Relaxed structures: P63/mmc Zn(0001) on P4/mmm CoPt(101)

2 cells of Zn(0001) on 1 of CoPt(101), with [11-20] along [010]; the film is strained by +1.7% and +0.5% in the plane and −2.6% along its normal. The learned potential PET-MAD placed the film on the substrate, for up to three pairs of terminations. DFT then relaxed up to 6 Å on each side of the interface, with the rest of the substrate held and the rest of the film rigid, and the same atoms of each slab alone.

The interface (Co6Pt6Zn10), relaxed in r2SCAN+rVV10:
22
Lattice="2.6719 0 0 0 4.573 0 0 0 35.84" pbc="T T F"
Co 0 1.34 6.996
Pt 1.336 3.627 6.996
Pt 1.336 0.615 9.164
Co 0 2.901 9.164
Pt 1.336 2.176 11.333
Co 0 4.463 11.333
Co 0.001 1.45 13.483
Pt 1.337 3.732 13.5
Pt 1.336 0.732 15.649
Co 0.001 3.016 15.663
Pt 1.335 2.292 17.835
Co 0.001 4.547 17.753
Zn 2.672 1.498 19.92
Zn 1.336 3.841 19.892
Zn 2.671 0.006 22.096
Zn 1.335 2.3 22.1
Zn 2.671 1.538 24.319
Zn 1.335 3.825 24.319
Zn 2.666 0.012 26.573
Zn 1.33 2.298 26.573
Zn 2.66 1.535 28.914
Zn 1.324 3.822 28.914

The strained slab of P63/mmc Zn(0001) alone (Zn10), relaxed in r2SCAN+rVV10:
10
Lattice="2.6719 0 0 0 4.573 0 0 0 22.4" pbc="T T F"
Zn 2.666 1.537 6.556
Zn 1.33 3.824 6.556
Zn 2.667 0.007 8.918
Zn 1.331 2.293 8.918
Zn 2.668 1.536 11.198
Zn 1.332 3.822 11.198
Zn 2.663 0.009 13.452
Zn 1.327 2.296 13.452
Zn 2.657 1.533 15.793
Zn 1.321 3.82 15.793
